Relaxed structures from a DFT study of Mn on Co's site at the prismatic ⟨a⟩ edge dislocation in Co (P63/mmc)

They can include metastable forms and reference structures, such as a clean host or a free molecule. Learned potentials proposed many of the starting structures, and made any amorphous part.

The defect in the dipole's cell (Co647Mn, net moment 1066.6 μB), relaxed in RPBE with the first 414 atoms held:
648
Lattice="34.2018 0 0 1.196 26.1624 0 0 0 8.156" pbc="T T T"
Co 23.13 1.136 0.001
Co 25.724 1.114 0.001
Co 20.522 1.218 0.001
Co 28.325 1.156 0.001
Co 30.947 1.248 0.001
Co 17.907 1.325 0.001
Co 15.282 1.448 0.001
Co 33.582 1.363 0.001
Co 2.027 1.491 0.001
Co 4.681 1.609 0.001
Co 12.645 1.569 0.001
Co 7.336 1.68 0.001
Co 10.004 1.654 0.001
Co 21.863 3.33 0.001
Co 24.433 3.286 0.001
Co 27.003 3.29 0.001
Co 29.584 3.343 0.001
Co 19.279 3.416 0.001
Co 32.184 3.433 0.001
Co 0.604 3.548 0.001
Co 16.681 3.523 0.001
Co 14.055 3.643 0.001
Co 3.256 3.677 0.001
Co 5.948 3.788 0.001
Co 8.689 3.794 0.001
Co 11.393 3.764 0.001
Co 20.625 5.539 0.001
Co 23.17 5.476 0.001
Co 25.712 5.454 0
Co 28.258 5.478 0
Co 30.814 5.542 0
Co 18.069 5.632 0.001
Co 33.387 5.639 0
Co 15.489 5.74 0.001
Co 1.791 5.756 0
Co 4.462 5.893 0
Co 12.86 5.859 0.001
Co 7.307 5.96 0.001
Co 10.089 5.976 0.001
Co 16.964 7.889 0.001
Co 34.456 7.896 0.001
Co 14.511 8.026 0.001
Co 2.693 8.055 0.001
Co 12.108 8.194 0.001
Co 5.075 8.252 0.001
Co 7.418 8.374 0.002
Co 9.756 8.363 0.001
Co 1.332 10.203 0.001
Co 15.864 10.191 0.001
Co 13.442 10.341 0.001
Co 3.75 10.373 0.001
Co 6.172 10.517 0.001
Co 11.025 10.488 0.001
Co 8.597 10.565 0.001
Co 2.466 12.515 0.001
Co 14.72 12.501 0.001
Co 4.905 12.645 0.001
Co 12.286 12.629 0.001
Co 7.365 12.718 0.001
Co 9.833 12.71 0.001
Co 3.648 14.791 0.001
Co 13.531 14.785 0.001
Co 6.114 14.875 0.001
Co 8.594 14.902 0.001
Co 11.071 14.87 0.001
Co 2.369 16.935 0.001
Co 14.794 16.94 0.001
Co 4.845 17.024 0.001
Co 12.322 17.026 0.001
Co 7.337 17.072 0.001
Co 9.833 17.072 0.001
Co 1.031 19.062 0.001
Co 16.109 19.079 0.001
Co 3.535 19.158 0.001
Co 6.054 19.223 0.001
Co 8.577 19.248 0.001
Co 11.097 19.229 0.001
Co 13.61 19.169 0.001
Co 2.163 21.256 0.001
Co 4.732 21.344 0.001
Co 14.95 21.284 0.001
Co 7.291 21.399 0.001
Co 9.845 21.406 0.001
Co 12.396 21.365 0.001
Co 18.925 23.246 0.001
Co 32.335 23.191 0.001
Co 34.966 23.315 0.001
Co 3.377 23.429 0.001
Co 16.319 23.366 0.001
Co 5.975 23.517 0.001
Co 11.141 23.542 0.001
Co 13.726 23.47 0.001
Co 8.561 23.56 0.001
Co 30.901 25.236 0.001
Co 20.338 25.301 0.001
Co 17.711 25.425 0.001
Co 33.546 25.354 0.001
Co 1.986 25.481 0.001
Co 15.089 25.548 0.001
Co 4.62 25.599 0.001
Co 12.473 25.646 0.001
Co 7.243 25.683 0.001
Co 9.857 25.705 0.001
Co 21.805 0.52 2.04
Co 24.421 0.459 2.04
Co 27.035 0.479 2.04
Co 19.189 0.621 2.04
Co 29.657 0.562 2.04
Co 16.566 0.744 2.04
Co 32.291 0.679 2.04
Co 0.731 0.806 2.04
Co 3.376 0.924 2.04
Co 13.939 0.867 2.04
Co 6.025 1.021 2.04
Co 8.662 1.047 2.04
Co 11.309 0.97 2.04
Co 23.138 2.623 2.04
Co 25.718 2.604 2.04
Co 28.304 2.644 2.04
Co 20.552 2.698 2.04
Co 30.901 2.732 2.04
Co 17.96 2.802 2.04
Co 33.513 2.845 2.04
Co 15.352 2.922 2.04
Co 1.942 2.969 2.04
Co 12.724 3.042 2.04
Co 4.597 3.087 2.04
Co 10.064 3.137 2.04
Co 7.308 3.195 2.04
Co 21.884 4.802 2.04
Co 24.435 4.759 2.039
Co 26.988 4.764 2.04
Co 29.547 4.817 2.04
Co 19.329 4.884 2.04
Co 32.116 4.905 2.04
Co 0.498 5.011 2.04
Co 16.766 4.986 2.04
Co 3.113 5.12 2.04
Co 14.178 5.092 2.04
Co 5.794 5.2 2.04
Co 8.76 5.176 2.04
Co 11.54 5.184 2.04
Co 18.172 7.089 2.04
Co 33.251 7.098 2.04
Co 1.523 7.213 2.04
Co 15.695 7.195 2.04
Co 3.937 7.349 2.04
Co 13.263 7.314 2.04
Co 10.896 7.438 2.04
Co 6.281 7.463 2.041
Co 8.582 7.479 2.041
Co 17.037 9.339 2.04
Co 34.367 9.346 2.04
Co 2.593 9.495 2.04
Co 14.605 9.47 2.04
Co 12.192 9.616 2.04
Co 5.001 9.655 2.04
Co 9.791 9.741 2.04
Co 7.399 9.761 2.041
Co 1.31 11.644 2.04
Co 15.879 11.634 2.04
Co 3.734 11.798 2.04
Co 13.454 11.774 2.04
Co 6.161 11.919 2.04
Co 11.028 11.897 2.04
Co 8.596 11.958 2.04
Co 14.705 13.942 2.04
Co 2.472 13.952 2.04
Co 4.911 14.076 2.04
Co 7.362 14.142 2.04
Co 9.819 14.136 2.04
Co 12.267 14.062 2.04
Co 3.635 16.233 2.04
Co 13.528 16.227 2.04
Co 6.105 16.314 2.04
Co 8.584 16.34 2.04
Co 11.061 16.309 2.04
Co 2.308 18.386 2.04
Co 14.834 18.39 2.04
Co 4.811 18.475 2.04
Co 7.321 18.523 2.04
Co 9.83 18.522 2.04
Co 12.336 18.475 2.04
Co 16.21 20.536 2.04
Co 35.093 20.521 2.04
Co 3.465 20.619 2.04
Co 13.654 20.628 2.04
Co 6.022 20.685 2.04
Co 8.568 20.71 2.04
Co 11.11 20.689 2.04
Co 17.597 22.646 2.04
Co 33.674 22.612 2.04
Co 2.094 22.727 2.04
Co 4.695 22.818 2.04
Co 12.416 22.836 2.04
Co 14.999 22.752 2.04
Co 7.276 22.873 2.04
Co 9.846 22.879 2.04
Co 18.995 24.721 2.04
Co 32.25 24.669 2.04
Co 16.37 24.843 2.04
Co 34.897 24.797 2.04
Co 3.33 24.912 2.04
Co 5.953 25.005 2.04
Co 8.555 25.049 2.04
Co 11.148 25.03 2.04
Co 13.756 24.95 2.04
Co 23.13 1.136 4.079
Co 25.724 1.114 4.079
Co 20.522 1.218 4.079
Co 28.325 1.156 4.079
Co 30.947 1.248 4.079
Co 17.907 1.325 4.079
Co 15.282 1.448 4.079
Co 33.582 1.363 4.079
Co 2.027 1.491 4.079
Co 4.681 1.609 4.079
Co 12.645 1.569 4.079
Co 7.336 1.68 4.079
Co 10.004 1.654 4.079
Co 21.863 3.33 4.079
Co 24.433 3.286 4.079
Co 27.003 3.29 4.079
Co 29.584 3.343 4.079
Co 19.279 3.416 4.079
Co 32.184 3.433 4.079
Co 0.604 3.548 4.078
Co 16.681 3.523 4.079
Co 14.055 3.643 4.079
Co 3.256 3.677 4.079
Co 5.948 3.788 4.079
Co 8.689 3.794 4.079
Co 11.393 3.764 4.079
Co 20.625 5.539 4.079
Co 23.17 5.476 4.079
Co 25.712 5.454 4.078
Co 28.258 5.478 4.078
Co 30.814 5.542 4.078
Co 18.069 5.632 4.079
Co 33.387 5.639 4.078
Co 15.489 5.74 4.079
Co 1.791 5.756 4.078
Co 4.462 5.893 4.078
Co 12.86 5.859 4.079
Co 7.307 5.96 4.079
Co 10.089 5.976 4.079
Co 16.964 7.889 4.079
Co 34.456 7.897 4.079
Co 14.511 8.026 4.079
Co 2.693 8.055 4.079
Co 12.108 8.194 4.079
Co 5.075 8.252 4.079
Co 7.418 8.374 4.08
Co 9.756 8.363 4.079
Co 1.332 10.203 4.079
Co 15.864 10.191 4.079
Co 13.442 10.341 4.079
Co 3.75 10.373 4.079
Co 6.172 10.517 4.079
Co 11.025 10.488 4.079
Co 8.597 10.565 4.079
Co 2.466 12.515 4.079
Co 14.72 12.501 4.079
Co 4.905 12.645 4.079
Co 12.286 12.629 4.079
Co 7.365 12.718 4.079
Co 9.833 12.71 4.079
Co 3.648 14.791 4.079
Co 13.531 14.785 4.079
Co 6.114 14.875 4.079
Co 8.594 14.902 4.079
Co 11.071 14.87 4.079
Co 2.369 16.935 4.079
Co 14.794 16.94 4.079
Co 4.845 17.024 4.079
Co 12.322 17.026 4.079
Co 7.337 17.072 4.079
Co 9.833 17.072 4.079
Co 1.031 19.062 4.079
Co 16.109 19.079 4.079
Co 3.535 19.158 4.079
Co 6.054 19.223 4.079
Co 8.577 19.248 4.079
Co 11.097 19.229 4.079
Co 13.61 19.169 4.079
Co 2.163 21.256 4.079
Co 4.732 21.344 4.079
Co 14.95 21.284 4.079
Co 7.291 21.399 4.079
Co 9.845 21.406 4.079
Co 12.396 21.365 4.079
Co 18.925 23.246 4.079
Co 32.335 23.191 4.079
Co 34.966 23.315 4.079
Co 3.377 23.429 4.079
Co 16.319 23.366 4.079
Co 5.975 23.517 4.079
Co 11.141 23.542 4.079
Co 13.726 23.47 4.079
Co 8.561 23.56 4.079
Co 30.901 25.236 4.079
Co 20.338 25.301 4.079
Co 17.711 25.425 4.079
Co 33.546 25.354 4.079
Co 1.986 25.481 4.079
Co 15.089 25.548 4.079
Co 4.62 25.599 4.079
Co 12.473 25.646 4.079
Co 7.243 25.683 4.079
Co 9.857 25.705 4.079
Co 21.805 0.52 6.118
Co 24.421 0.459 6.118
Co 27.035 0.479 6.118
Co 19.189 0.621 6.118
Co 29.657 0.562 6.118
Co 16.566 0.744 6.118
Co 32.291 0.679 6.118
Co 0.731 0.806 6.118
Co 3.376 0.924 6.118
Co 13.939 0.867 6.118
Co 6.025 1.021 6.118
Co 8.662 1.047 6.118
Co 11.309 0.97 6.118
Co 23.138 2.623 6.118
Co 25.718 2.604 6.118
Co 28.304 2.644 6.118
Co 20.552 2.698 6.118
Co 30.901 2.732 6.118
Co 17.96 2.802 6.118
Co 33.513 2.845 6.118
Co 15.352 2.922 6.118
Co 1.942 2.969 6.118
Co 12.724 3.042 6.118
Co 4.597 3.087 6.118
Co 10.064 3.137 6.118
Co 7.308 3.195 6.118
Co 21.884 4.802 6.118
Co 24.435 4.759 6.117
Co 26.988 4.764 6.118
Co 29.547 4.817 6.118
Co 19.329 4.884 6.118
Co 32.116 4.905 6.118
Co 0.498 5.011 6.118
Co 16.766 4.986 6.118
Co 3.113 5.12 6.118
Co 14.178 5.092 6.118
Co 5.794 5.2 6.118
Co 8.76 5.176 6.118
Co 11.54 5.184 6.118
Co 18.172 7.089 6.118
Co 33.251 7.098 6.118
Co 1.523 7.213 6.118
Co 15.695 7.195 6.118
Co 3.937 7.349 6.118
Co 13.263 7.314 6.118
Co 10.896 7.438 6.118
Co 6.281 7.463 6.119
Co 8.582 7.479 6.119
Co 17.037 9.339 6.118
Co 34.367 9.346 6.118
Co 2.593 9.495 6.118
Co 14.605 9.47 6.118
Co 12.192 9.616 6.118
Co 5.001 9.655 6.118
Co 9.791 9.741 6.118
Co 7.399 9.761 6.119
Co 1.31 11.644 6.118
Co 15.879 11.634 6.118
Co 3.734 11.798 6.118
Co 13.454 11.774 6.118
Co 6.161 11.919 6.118
Co 11.028 11.897 6.118
Co 8.596 11.958 6.118
Co 14.705 13.942 6.118
Co 2.472 13.952 6.118
Co 4.911 14.076 6.118
Co 7.362 14.142 6.118
Co 9.819 14.136 6.118
Co 12.267 14.062 6.118
Co 3.635 16.233 6.118
Co 13.528 16.227 6.118
Co 6.105 16.314 6.118
Co 8.584 16.34 6.118
Co 11.061 16.309 6.118
Co 2.308 18.386 6.118
Co 14.834 18.39 6.118
Co 4.811 18.475 6.118
Co 7.321 18.523 6.118
Co 9.83 18.522 6.118
Co 12.336 18.475 6.118
Co 16.21 20.536 6.118
Co 35.093 20.521 6.118
Co 3.465 20.619 6.118
Co 13.654 20.628 6.118
Co 6.022 20.685 6.118
Co 8.568 20.71 6.118
Co 11.11 20.689 6.118
Co 17.597 22.646 6.118
Co 33.674 22.612 6.118
Co 2.094 22.727 6.118
Co 4.695 22.818 6.118
Co 12.416 22.836 6.118
Co 14.999 22.752 6.118
Co 7.276 22.873 6.118
Co 9.846 22.879 6.118
Co 18.995 24.721 6.118
Co 32.25 24.669 6.118
Co 16.37 24.843 6.118
Co 34.897 24.797 6.118
Co 3.33 24.912 6.118
Co 5.953 25.005 6.118
Co 8.555 25.049 6.118
Co 11.148 25.03 6.118
Co 13.756 24.95 6.118
Co 24.451 7.642 0.001
Co 26.961 7.64 0
Co 21.945 7.691 0
Co 29.471 7.686 0
Co 19.448 7.778 0.001
Co 31.973 7.774 0
Co 25.698 9.823 0
Co 28.178 9.847 0.001
Co 20.754 9.941 0.001
Co 23.221 9.856 0.001
Co 30.647 9.928 0.001
Co 18.301 10.056 0.001
Co 33.101 10.05 0.001
Co 24.462 12.026 -0.001
Co 26.922 12.018 -0.001
Co 22.016 12.107 0
Co 29.372 12.085 0
Co 19.578 12.227 0.001
Co 31.811 12.206 0
Co 17.148 12.363 0.001
Co 34.24 12.359 0.001
Co 28.121 14.244 0.004
Co 23.256 14.272 0.005
Co 20.83 14.395 0.001
Co 30.55 14.361 0.001
Co 18.405 14.535 0.001
Co 32.974 14.515 0.001
Co 1.202 14.666 0.001
Co 15.973 14.668 0.001
Co 22.09 16.554 -0.001
Co 19.678 16.699 0.001
Co 31.693 16.664 0.001
Co 17.246 16.829 0
Co 34.119 16.813 0
Co 23.39 18.731 0
Co 25.707 18.688 0.004
Co 30.351 18.811 0
Co 21.02 18.855 0
Co 32.762 18.947 0.001
Co 18.587 18.973 0.001
Co 22.735 20.983 0.001
Co 25.504 20.989 0
Co 28.479 20.966 0.001
Co 31.164 21.041 0.001
Co 20.099 21.076 0.001
Co 33.781 21.149 0.001
Co 17.512 21.183 0.001
Co 24.209 23.032 0.001
Co 26.965 22.966 0.001
Co 21.552 23.127 0.001
Co 29.679 23.075 0.001
Co 25.615 25.118 0.001
Co 28.251 25.14 0.001
Co 22.967 25.198 0.001
Co 23.183 6.935 2.04
Co 25.704 6.915 2.039
Co 28.227 6.939 2.039
Co 20.671 6.997 2.04
Co 30.746 7.003 2.039
Co 21.958 9.139 2.039
Co 24.447 9.092 2.039
Co 26.945 9.091 2.039
Co 29.439 9.135 2.039
Co 19.488 9.227 2.04
Co 31.914 9.225 2.04
Co 23.211 11.294 2.039
Co 25.688 11.258 2.039
Co 28.169 11.285 2.039
Co 20.752 11.383 2.04
Co 30.635 11.37 2.039
Co 18.31 11.501 2.04
Co 33.081 11.493 2.04
Co 24.45 13.445 2.039
Co 26.918 13.434 2.039
Co 21.997 13.539 2.039
Co 29.378 13.516 2.039
Co 31.817 13.644 2.039
Co 19.564 13.668 2.04
Co 17.135 13.806 2.04
Co 34.246 13.799 2.04
Mn 25.686 15.606 2.039
Co 23.25 15.691 2.039
Co 28.121 15.653 2.039
Co 20.838 15.831 2.039
Co 30.538 15.786 2.039
Co 18.415 15.978 2.04
Co 32.956 15.955 2.04
Co 1.184 16.109 2.04
Co 15.981 16.113 2.04
Co 24.517 17.814 2.039
Co 26.883 17.796 2.039
Co 29.22 17.907 2.039
Co 22.17 17.979 2.039
Co 19.769 18.143 2.04
Co 31.595 18.102 2.04
Co 17.316 18.28 2.04
Co 34.031 18.263 2.04
Co 24.183 20.195 2.04
Co 26.962 20.209 2.038
Co 21.415 20.311 2.039
Co 29.809 20.267 2.04
Co 18.788 20.429 2.04
Co 32.486 20.404 2.04
Co 22.88 22.405 2.04
Co 25.584 22.374 2.04
Co 28.326 22.375 2.04
Co 20.22 22.527 2.04
Co 31.02 22.484 2.04
Co 24.271 24.514 2.04
Co 26.941 24.484 2.04
Co 21.63 24.599 2.04
Co 29.596 24.553 2.04
Co 24.451 7.642 4.078
Co 26.96 7.64 4.078
Co 21.945 7.691 4.079
Co 29.471 7.686 4.079
Co 19.448 7.778 4.079
Co 31.973 7.774 4.079
Co 25.698 9.823 4.079
Co 28.178 9.847 4.078
Co 20.754 9.941 4.078
Co 23.221 9.856 4.078
Co 30.647 9.928 4.078
Co 18.301 10.056 4.079
Co 33.101 10.05 4.079
Co 24.462 12.026 4.079
Co 26.922 12.018 4.079
Co 22.016 12.107 4.079
Co 29.372 12.086 4.079
Co 19.578 12.227 4.079
Co 31.811 12.207 4.079
Co 17.148 12.363 4.079
Co 34.24 12.359 4.079
Co 25.688 14.196 4.083
Co 28.121 14.244 4.074
Co 23.256 14.272 4.073
Co 20.83 14.396 4.078
Co 30.549 14.361 4.078
Co 18.405 14.535 4.079
Co 32.974 14.515 4.078
Co 1.202 14.666 4.079
Co 15.973 14.668 4.079
Co 24.49 16.431 4.083
Co 26.891 16.407 4.084
Co 29.286 16.503 4.079
Co 22.09 16.554 4.08
Co 19.677 16.699 4.078
Co 31.693 16.664 4.078
Co 17.246 16.829 4.08
Co 34.119 16.813 4.079
Co 23.39 18.731 4.08
Co 25.707 18.688 4.074
Co 28.009 18.701 4.079
Co 30.351 18.811 4.079
Co 21.02 18.855 4.079
Co 32.762 18.947 4.079
Co 18.586 18.973 4.079
Co 22.735 20.984 4.078
Co 25.503 20.989 4.08
Co 28.479 20.966 4.079
Co 31.164 21.041 4.079
Co 20.099 21.076 4.079
Co 33.781 21.149 4.079
Co 17.512 21.183 4.079
Co 24.209 23.032 4.079
Co 26.965 22.966 4.079
Co 21.552 23.127 4.079
Co 29.679 23.075 4.079
Co 25.615 25.118 4.079
Co 28.252 25.141 4.079
Co 22.967 25.198 4.079
Co 23.183 6.936 6.118
Co 25.704 6.915 6.117
Co 28.227 6.939 6.117
Co 20.671 6.997 6.118
Co 30.746 7.003 6.117
Co 21.96 9.141 6.117
Co 24.448 9.092 6.117
Co 26.945 9.091 6.117
Co 29.437 9.137 6.117
Co 19.489 9.228 6.118
Co 31.913 9.225 6.117
Co 23.212 11.296 6.117
Co 25.688 11.261 6.117
Co 28.168 11.286 6.117
Co 20.753 11.383 6.118
Co 30.634 11.37 6.117
Co 18.31 11.501 6.118
Co 33.081 11.494 6.118
Co 26.918 13.445 6.117
Co 21.998 13.541 6.117
Co 24.45 13.456 6.117
Co 29.376 13.517 6.117
Co 31.817 13.645 6.117
Co 19.564 13.668 6.118
Co 17.136 13.806 6.118
Co 34.245 13.8 6.118
Co 25.687 15.597 6.117
Co 28.111 15.646 6.117
Co 23.26 15.682 6.117
Co 20.841 15.83 6.118
Co 30.535 15.786 6.117
Co 18.419 15.979 6.118
Co 32.952 15.956 6.118
Co 1.183 16.109 6.118
Co 15.982 16.113 6.118
Co 24.532 17.804 6.117
Co 26.868 17.79 6.117
Co 29.215 17.906 6.117
Co 22.176 17.978 6.117
Co 19.771 18.144 6.118
Co 31.593 18.103 6.118
Co 17.318 18.28 6.118
Co 34.029 18.263 6.118
Co 24.181 20.189 6.118
Co 26.962 20.206 6.117
Co 21.415 20.31 6.117
Co 29.809 20.266 6.118
Co 18.788 20.429 6.118
Co 32.486 20.404 6.118
Co 22.881 22.404 6.118
Co 25.584 22.37 6.118
Co 28.326 22.375 6.118
Co 20.221 22.526 6.118
Co 31.02 22.483 6.118
Co 24.272 24.513 6.118
Co 26.94 24.483 6.118
Co 21.631 24.599 6.118
Co 29.596 24.553 6.118
Co 26.891 16.407 8.15
Co 25.688 14.196 8.151
Co 24.489 16.43 8.151
Co 29.286 16.504 8.155
Co 28.009 18.701 8.154
